Relaxed structures: amorphous SiO2/HfO2 with an oxide layer of 75% Ba and 25% Tl

Each slab has the added oxide between SiO2 below and HfO2 above. Learned potentials melted, quenched and relaxed it. DFT then relaxed only its middle, for up to 12 steps.

A slab (Ba6Hf24O103Si24Tl2), relaxed in r2SCAN:
159
Lattice="10.5 0 0 0 10.5 0 0 0 30" pbc="T T F"
O 0.847 8.879 5.371
O 0.932 1.259 5.587
O 0.265 6.257 5.698
O 2.784 7.264 5.713
Si 1.23 7.497 6.141
Si 0.783 10.255 6.222
O 1.045 3.868 6.292
O 5.348 8.243 6.323
O 8.918 4.305 6.36
O 4.71 5.647 6.451
Si 10.377 4.962 6.605
Si 4.135 7.156 6.57
Si 1.398 2.364 6.715
O 9.794 10.191 6.818
O 8.168 1.87 6.941
O 2.973 2.084 7.017
O 4.761 0.127 7.107
O 6.418 3.913 7.138
O 2.071 10.156 7.24
Si 7.937 3.423 7.315
O 7.31 9.97 7.323
Si 5.804 9.42 7.391
Si 8.584 0.428 7.565
Si 3.33 0.616 7.647
Si 5.347 4.935 7.766
O 1.03 7.616 7.771
O 0.608 2.029 8.097
O 3.703 7.353 8.129
O 10.328 5.417 8.167
O 4.253 4.157 8.676
O 5.888 6.121 8.789
O 8.192 3.64 8.888
Si 0.256 6.779 8.935
O 5.713 8.797 8.895
O 9.165 0.664 9.087
Si 4.938 7.411 9.185
O 3.46 0.611 9.254
Si 10.466 1.543 9.475
O 9.46 7.574 9.553
O 1.007 0.618 10.234
Si 3.86 3.759 10.22
O 1.206 6.41 10.206
O 2.614 2.736 10.344
Si 8.846 3.807 10.339
O 10.139 2.836 10.394
Si 2.548 1.078 10.563
Tl 6.312 0.57 10.724
O 9.143 5.337 10.705
O 4.462 7.568 10.689
O 3.471 5.133 10.962
Si 9.056 6.93 11.005
O 5.09 3.123 11.081
O 7.846 3.275 11.477
O 7.564 7.33 11.512
Si 3.935 6.45 11.728
Si 1.124 6.374 11.868
O 2.8 0.608 12.035
O 10.234 7.308 12.088
O 2.576 7.089 12.378
O 5.274 6.145 12.582
Si 5.056 2.704 12.711
O 5.358 1.12 12.813
O 0.939 5.134 12.822
Si 6.823 6.604 12.808
Si 7.849 3.748 13.046
O 7.812 5.391 13.177
O 3.842 3.343 13.529
O 6.374 3.33 13.524
Ba 1.36 2.622 13.594
Tl 7.965 9.902 13.588
O 9.088 3.208 13.858
O 6.858 7.672 13.992
Ba 3.103 9.498 14.245
O 4.414 7.352 14.99
Ba 10.241 6.086 15.221
O 9.286 8.598 15.162
O 5.756 9.598 15.206
Si 5.846 7.999 15.323
Ba 5.379 1.574 15.527
O 2.786 1.436 15.612
Ba 3.818 5.061 15.668
O 0.113 0.673 16.127
O 1.144 4.066 16.229
Ba 8.923 2.868 16.361
O 6.343 3.777 16.528
O 1.583 7.074 16.583
O 6.592 7.325 16.581
Hf 9.319 9.72 16.659
O 7.76 0.605 16.798
O 2.445 9.563 16.905
Hf 1.823 0.965 17.214
Si 1.736 8.253 17.636
O 9.957 5.351 18.03
O 0.215 8.929 18.086
Hf 1.021 4.04 18.179
O 4.972 5.659 18.205
O 8.082 8.994 18.192
O 5.337 1.831 18.296
O 0.161 2.153 18.281
O 2.758 2.713 18.268
Hf 6.243 3.848 18.416
O 5.478 9.162 18.47
Hf 6.783 0.298 18.583
Hf 6.558 7.311 18.596
O 7.8 2.586 18.887
O 2.687 7.902 18.948
O 7.431 5.38 18.969
O 2.818 0.288 19.305
O 2.113 5.154 19.459
Hf 3.932 1.918 19.736
Hf 9.242 5.757 19.846
Hf 3.989 9.21 19.825
Hf 9.432 1.941 19.898
Hf 3.882 5.681 19.862
Hf 9.394 9.02 19.858
O 8.108 0.267 20.01
O 7.989 7.47 20.069
O 4.9 3.866 20.201
O 10.213 3.865 20.303
O 5.101 7.348 20.302
O 0.031 0.264 20.385
O 5.253 0.368 20.379
O 10.479 7.324 20.365
O 3.99 2.095 21.983
O 9.237 2.093 21.979
O 3.985 5.587 21.985
O 9.234 5.587 21.986
O 3.988 9.086 21.986
O 9.236 9.084 21.984
O 1.262 2.09 22.179
O 6.514 2.088 22.175
O 1.26 5.589 22.188
O 6.511 5.587 22.182
O 1.262 9.086 22.182
O 6.512 9.087 22.179
Hf 0.15 0.338 22.466
Hf 5.4 0.338 22.468
Hf 0.147 3.838 22.472
Hf 5.396 3.837 22.467
Hf 0.147 7.338 22.475
Hf 5.397 7.336 22.469
Hf 2.735 2.089 23.567
Hf 7.984 2.089 23.563
Hf 2.733 5.587 23.571
Hf 7.982 5.586 23.57
Hf 2.733 9.086 23.57
Hf 7.982 9.086 23.567
O 4.028 0.34 23.938
O 9.276 0.34 23.933
O 4.025 3.837 23.941
O 9.276 3.837 23.943
O 4.025 7.337 23.94
O 9.274 7.338 23.945
O 1.587 0.339 23.993
O 6.837 0.34 23.992
O 1.585 3.836 23.998
O 6.835 3.837 23.992
O 1.585 7.34 24.002
O 6.834 7.338 23.995
